Relaxed point defects in Ga2STe2 (Cc)

Each is one defect in a periodic cell, named by the atoms that it adds and removes. Nearby atoms may have rearranged, and its site needn't be the most stable one. Unless it was free, the lattice is the bulk crystal's, which may come from another functional.

Ge in place of one Ga atom (Ga19GeS10Te20, charge -1), loosely relaxed in r2SCAN+rVV10:
50
Lattice="-9.2342 0 6.7335 0 12.1375 0 -8.1305 6.0687 -6.7416" pbc="T T T"
Te -7.682 7.029 -4.115
S -7.886 11.098 -4.096
Te -11.16 13.075 -4.136
Te -7.874 14.953 -4.088
Te -11.346 8.846 -4.047
S -11.309 17.163 -4.013
Ga -5.77 11.034 -3.403
Ga -12.718 11.064 -3.38
Ga -9.168 5.034 -3.278
Ga -8.812 9.218 -3.298
Ga -12.321 15.31 -3.264
Ga -5.367 15.288 -3.326
S -1.945 1.377 -1.071
S -12.411 7.177 -0.824
S -5.547 7.19 -0.829
Te -12.23 11.239 -0.775
Te -5.324 11.251 -0.769
S -15.913 13.114 -0.78
S -9.006 13.264 -0.827
Te -5.569 3.302 -0.688
Te -8.782 5.151 -0.679
Te -1.836 5.166 -0.721
Te -15.95 9.126 -0.686
Te -2.044 9.235 -0.738
Te -9.002 9.374 -0.651
Te -15.944 17.399 -0.731
Te -12.527 15.457 -0.634
Ga -3.482 7.107 -0.012
Ga -10.356 7.171 -0.002
Ga -13.476 9.012 -0.042
Ga -13.826 13.202 -0.023
Ga -6.929 13.237 -0.012
Ga -16.803 15.022 -0.034
Ga -3.051 2.941 0.066
Ga -6.487 9.015 0.073
Ga -9.988 15.071 0.078
Ge -1.137 11.987 0.424
S -13.611 5.002 2.623
S -6.662 4.988 2.568
Te -9.966 6.978 2.625
Te -13.645 8.841 2.624
S -10.175 11.061 2.565
Te -13.435 13.036 2.605
Te -6.512 13.054 2.592
Te -10.14 2.787 2.695
Te -6.694 8.881 2.714
Ga -11.515 4.965 3.386
Ga -11.155 9.22 3.358
Ga -8.094 11.088 3.398
Ga -7.619 3.189 3.511

Ge in place of one Ga atom (Ga39GeS20Te40, charge +1), relaxed in r2SCAN+rVV10:
100
Lattice="4.6576 -12.1375 6.74 -4.6576 -12.1375 -6.74 12.7072 6.0687 -6.7318" pbc="T T T"
S 4.824 -7.198 -10.913
Te 8.473 -5.189 -10.849
Te 8.288 -9.407 -10.745
Ga 6.886 -7.232 -10.104
Ga 3.845 -9.009 -10.026
Te 3.877 -13.026 -7.495
Te 10.823 -13.018 -7.507
S 0.233 -11.017 -7.531
S 7.174 -11.012 -7.544
Te 7.343 -6.949 -7.508
S 3.69 -4.938 -7.538
S 10.635 -4.943 -7.537
Te 10.815 -0.889 -7.491
Te 7.168 -14.912 -7.399
Te 3.675 -8.821 -7.396
Te 10.621 -8.827 -7.384
Te 7.152 -2.756 -7.392
Ga 2.318 -11.024 -6.732
Ga 9.247 -11.018 -6.733
Ga 6.194 -9.204 -6.67
Ga 5.769 -4.953 -6.744
Ga 9.673 -3.132 -6.652
Ga 9.238 1.1 -6.728
Ga 9.678 -15.228 -6.632
Ga -0.721 -9.216 -6.634
S -0.933 -13.27 -4.17
S 6.022 -13.279 -4.173
S 12.983 -13.28 -4.195
S 2.548 -7.202 -4.169
S 9.493 -7.205 -4.175
S 6.023 -1.139 -4.173
S 12.964 -1.127 -4.164
Te -0.755 -17.315 -4.136
Te 6.184 -17.319 -4.119
Te 2.726 -11.257 -4.117
Te 9.667 -11.252 -4.119
Te 6.197 -5.186 -4.133
Te 13.134 -5.184 -4.13
Te 9.656 0.889 -4.114
Te 9.469 -15.461 -4.016
Te 2.513 -15.449 -4.03
Te -0.943 -9.381 -4.014
Te 6.001 -9.382 -4.038
Te 12.945 -9.384 -4.023
Te 2.523 -3.313 -4.034
Te 9.471 -3.314 -4.023
Ga 4.627 -19.334 -3.373
Ga 1.148 -13.254 -3.375
Ga 8.092 -13.247 -3.366
Ga -2.312 -7.176 -3.373
Ga 4.628 -7.19 -3.377
Ga 11.568 -7.187 -3.377
Ga 8.097 -1.12 -3.367
Ga -1.895 -15.078 -3.28
Ga 5.03 -15.077 -3.293
Ga 11.972 -15.039 -3.276
Ga 1.581 -9.014 -3.291
Ga 8.515 -9.008 -3.291
Ga 5.048 -2.948 -3.3
Ga 11.991 -2.942 -3.3
Te 5.044 -19.107 -0.752
S 1.406 -17.092 -0.792
Te 1.575 -13.031 -0.76
Te 8.526 -13.032 -0.755
S 4.887 -11.025 -0.791
S 11.826 -11.011 -0.8
Te 5.052 -6.967 -0.758
Te 11.989 -6.951 -0.76
S 1.411 -4.911 -0.828
S 8.344 -4.923 -0.797
Te 1.388 -20.966 -0.659
Te 4.85 -14.892 -0.658
Te 1.383 -8.833 -0.663
Te 8.329 -8.82 -0.657
Te 15.263 -8.835 -0.651
S 15.36 -4.958 -0.73
Te 4.845 -2.762 -0.669
Te 1.595 -0.897 -0.737
Ge 0.067 -23.161 0.016
Ga 3.487 -17.088 -0.005
Ga 0.012 -11.032 -0.016
Ga 6.97 -11.019 -0.013
Ga 3.487 -4.962 -0.012
Ga 10.42 -4.957 0.006
Ga 0.432 -15.275 0.078
Ga 7.365 -15.267 0.071
Ga 3.9 -9.211 0.057
Ga 10.849 -9.201 0.07
Ga 0.391 -3.164 0.104
Ga 7.372 -3.113 0.086
Te 3.914 -17.313 2.612
S 3.717 -13.245 2.609
Te 7.392 -11.256 2.614
S 7.182 -7.185 2.624
Te 3.698 -9.386 2.695
Te 10.65 -9.387 2.702
Ga 5.812 -13.255 3.334
Ga 2.338 -7.182 3.345
Ga 2.754 -15.083 3.447
Ga 6.213 -9.03 3.406

Ge in place of one Ga atom (Ga39GeS20Te40, atomic moments summing to 0.6 μB), relaxed in r2SCAN+rVV10:
100
Lattice="4.6576 -12.1375 6.74 -4.6576 -12.1375 -6.74 12.7072 6.0687 -6.7318" pbc="T T T"
S 4.851 -7.203 -10.893
Te 8.302 -9.383 -10.759
Te 8.48 -5.174 -10.841
Ga 6.929 -7.192 -10.095
Ga 3.865 -9.01 -10.023
S 3.713 -4.941 -7.554
Te 3.847 -13.019 -7.498
Te 10.801 -13.009 -7.496
S 0.197 -10.989 -7.534
S 7.166 -11.002 -7.522
Te 7.343 -6.971 -7.481
S 10.641 -4.922 -7.542
Te 10.817 -0.883 -7.492
Te 7.075 -14.854 -7.399
Te 3.664 -8.83 -7.395
Te 10.629 -8.814 -7.392
Te 7.14 -2.752 -7.39
Ga 2.278 -11.018 -6.744
Ga 9.248 -10.999 -6.738
Ga -0.779 -9.181 -6.655
Ga 5.785 -4.956 -6.74
Ga 9.658 -3.119 -6.659
Ga 9.263 1.128 -6.729
Ga 9.581 -15.187 -6.636
Ga 6.175 -9.202 -6.642
S -0.916 -13.277 -4.168
S 6.022 -13.267 -4.16
S 12.963 -13.267 -4.157
S 2.55 -7.207 -4.162
S 9.51 -7.204 -4.15
S 6.022 -1.136 -4.167
S 12.964 -1.132 -4.166
Te -0.743 -17.323 -4.129
Te 6.204 -17.317 -4.125
Te 2.716 -11.248 -4.133
Te 9.672 -11.245 -4.124
Te 6.202 -5.192 -4.125
Te 13.145 -5.174 -4.115
Te 9.675 0.889 -4.116
Te 2.534 -15.451 -4.032
Te 9.46 -15.435 -4.017
Te -0.951 -9.375 -4.026
Te 6.004 -9.384 -4.013
Te 12.966 -9.374 -4.02
Te 2.544 -3.339 -4.049
Te 9.472 -3.307 -4.031
Ga 4.637 -19.322 -3.378
Ga 1.165 -13.258 -3.377
Ga 8.098 -13.238 -3.358
Ga -2.322 -7.183 -3.372
Ga 4.629 -7.192 -3.366
Ga 11.591 -7.186 -3.358
Ga 8.102 -1.113 -3.374
Ga -1.893 -15.084 -3.288
Ga 5.045 -15.08 -3.291
Ga 11.982 -15.074 -3.279
Ga 1.566 -9.012 -3.284
Ga 8.521 -9.01 -3.281
Ga 5.049 -2.951 -3.299
Ga 11.985 -2.936 -3.281
Te 5.053 -19.093 -0.763
S 1.412 -17.069 -0.801
Te 1.583 -13.023 -0.761
S 4.884 -11.011 -0.782
S 11.843 -10.996 -0.787
Te 5.063 -6.968 -0.754
S 1.4 -5.015 -0.766
S 8.364 -4.954 -0.793
S 15.159 -4.871 -0.81
Te 1.726 -1.016 -0.769
Te 1.373 -20.894 -0.661
Te 4.866 -14.894 -0.66
Te 8.528 -13.024 -0.745
Te 1.386 -8.833 -0.657
Te 8.337 -8.833 -0.652
Te 12.021 -6.959 -0.746
Te 4.861 -2.773 -0.666
Te 15.309 -8.823 -0.646
Ge -0.043 -23.21 -0.084
Ga 3.492 -17.086 -0.011
Ga 0.009 -11.024 -0.002
Ga 6.963 -11.023 0.013
Ga 3.489 -4.972 -0.007
Ga 10.443 -4.955 0
Ga 0.437 -15.261 0.08
Ga 7.383 -15.277 0.067
Ga 3.902 -9.2 0.084
Ga 10.855 -9.191 0.086
Ga 0.458 -3.17 0.075
Ga 7.382 -3.143 0.073
Te 3.908 -17.323 2.605
S 3.765 -13.262 2.617
Te 7.383 -11.247 2.629
S 7.22 -7.205 2.558
Te 3.718 -9.371 2.715
Te 10.667 -9.379 2.715
Ga 5.858 -13.29 3.377
Ga 2.336 -7.18 3.359
Ga 2.774 -15.08 3.457
Ga 6.233 -8.998 3.455

Ge in place of one Ga atom (Ga19GeS10Te20, charge +1), loosely relaxed in HSE06:
50
Lattice="-9.2342 0 6.7335 0 12.1375 0 -8.1305 6.0687 -6.7416" pbc="T T T"
S -7.879 11.035 -4.17
S -11.378 17.098 -4.151
Te -7.722 6.965 -4.133
Te -11.375 8.829 -4.053
Te -11.193 13.024 -4.128
Te -7.907 14.888 -4.034
Ga -9.297 4.925 -3.38
Ga -5.797 11.033 -3.373
Ga -8.881 9.25 -3.297
Ga -12.346 15.266 -3.309
Ga -5.389 15.274 -3.302
S -1.956 1.109 -0.777
Te -8.81 5.18 -0.784
Te -1.865 5.175 -0.78
S -12.449 7.188 -0.838
S -5.516 7.184 -0.819
Te -12.319 11.224 -0.762
Te -5.354 11.238 -0.763
S -15.91 13.279 -0.844
S -8.984 13.261 -0.824
Te -15.79 17.313 -0.753
Te -5.514 3.272 -0.665
Te -15.972 9.348 -0.666
Te -2.076 9.348 -0.662
Te -9.014 9.365 -0.673
Te -12.494 15.428 -0.678
Ge -17.276 7.179 0.013
Ga -10.382 7.173 -0.016
Ga -3.45 7.157 -0.002
Ga -13.851 13.243 0.002
Ga -6.916 13.235 -0.01
Ga -9.963 15.075 0.04
Ga -2.998 2.961 0.077
Ga -13.415 8.975 0.081
Ga -6.492 8.993 0.058
Ga -16.948 15.026 0.082
S -13.669 4.971 2.591
S -6.729 4.974 2.635
Te -9.998 6.968 2.6
S -10.194 11.051 2.621
Te -13.472 13.033 2.616
Te -6.521 13.034 2.615
Te -10.211 2.778 2.668
Te -13.663 8.834 2.695
Te -6.727 8.832 2.688
Ga -11.572 4.979 3.34
Ga -8.089 11.034 3.325
Ga -7.703 3.122 3.398
Ga -4.624 4.96 3.365
Ga -11.147 9.2 3.437

Ge in place of one Ga atom (Ga19GeS10Te20, atomic moments summing to 0.6 μB), relaxed in HSE06:
50
Lattice="-9.2342 0 6.7335 0 12.1375 0 -8.1305 6.0687 -6.7416" pbc="T T T"
Te -11.369 8.845 -4.057
S -7.888 11.028 -4.134
Te -11.175 13.043 -4.13
Te -7.902 14.91 -4.062
S -11.357 17.107 -4.135
Te -7.696 6.956 -4.03
Ga -9.272 4.958 -3.354
Ga -12.732 11.04 -3.378
Ga -5.796 11.033 -3.374
Ga -8.859 9.204 -3.285
Ga -12.335 15.278 -3.307
Ga -5.399 15.276 -3.3
S -2.148 13.284 -0.851
Te -1.886 5.168 -0.768
S -12.448 7.198 -0.828
S -5.494 7.199 -0.834
Te -12.287 11.244 -0.767
Te -5.356 11.241 -0.762
S -15.94 13.207 -0.806
S -8.984 13.246 -0.819
Te -15.679 17.225 -0.8
Te -5.591 3.318 -0.671
Te -8.839 5.154 -0.745
Te -15.953 9.393 -0.69
Te -9.025 9.368 -0.653
Te -2.058 9.365 -0.661
Te -12.49 15.413 -0.671
Ga -10.385 7.173 -0.004
Ga -3.433 7.179 -0.004
Ga -13.439 9.002 0.043
Ga -6.497 8.994 0.045
Ga -13.867 13.228 -0.009
Ga -6.916 13.242 -0.005
Ga -16.898 15.041 0.04
Ga -3.082 2.967 0.058
Ga -9.975 15.045 0.066
S -13.651 4.959 2.587
S -6.685 4.967 2.578
Te -10.002 6.968 2.613
S -10.169 11.042 2.626
Te -13.477 13.038 2.61
Te -6.524 13.037 2.609
Te -10.185 2.769 2.696
Te -13.655 8.847 2.672
Te -6.705 8.83 2.667
Ga -7.669 3.148 3.428
Ga -11.56 4.962 3.351
Ga -11.15 9.207 3.442
Ga -8.063 11.016 3.351
Ge -9.254 1.057 6.715

Ge in place of one Ga atom (Ga19GeS10Te20, charge -1), relaxed in HSE06:
50
Lattice="-9.2342 0 6.7335 0 12.1375 0 -8.1305 6.0687 -6.7416" pbc="T T T"
Te -7.693 7.026 -4.16
S -7.886 11.083 -4.084
Te -11.166 13.079 -4.141
Te -7.874 14.973 -4.103
Te -11.349 8.857 -4.048
S -11.301 17.162 -4.011
Ga -5.771 11.033 -3.399
Ga -12.714 11.067 -3.374
Ga -9.167 5.039 -3.271
Ga -8.814 9.203 -3.3
Ga -12.316 15.312 -3.273
Ga -5.376 15.282 -3.317
S -1.939 1.374 -1.053
S -12.407 7.193 -0.824
S -5.535 7.201 -0.829
Te -12.222 11.245 -0.781
Te -5.333 11.247 -0.774
S -15.911 13.139 -0.779
S -8.994 13.276 -0.823
Te -5.564 3.293 -0.682
Te -8.79 5.151 -0.671
Te -1.846 5.165 -0.729
Te -15.955 9.08 -0.674
Te -2.035 9.228 -0.736
Te -8.999 9.362 -0.656
Te -15.965 17.425 -0.729
Te -12.521 15.433 -0.643
Ga -13.479 9.021 -0.051
Ga -3.476 7.111 -0.013
Ga -10.358 7.174 0.001
Ga -13.829 13.195 -0.016
Ga -6.92 13.237 -0.013
Ga -16.803 15.04 -0.038
Ga -3.046 2.944 0.071
Ga -6.486 9.018 0.067
Ga -9.984 15.071 0.086
Ge -1.124 11.978 0.424
S -13.614 4.987 2.628
S -6.649 4.97 2.564
Te -9.972 6.975 2.618
Te -13.653 8.854 2.614
S -10.17 11.04 2.572
Te -13.447 13.043 2.607
Te -6.531 13.063 2.588
Te -10.137 2.797 2.704
Te -6.691 8.897 2.703
Ga -11.52 4.964 3.384
Ga -11.163 9.208 3.363
Ga -8.093 11.085 3.402
Ga -7.615 3.19 3.53
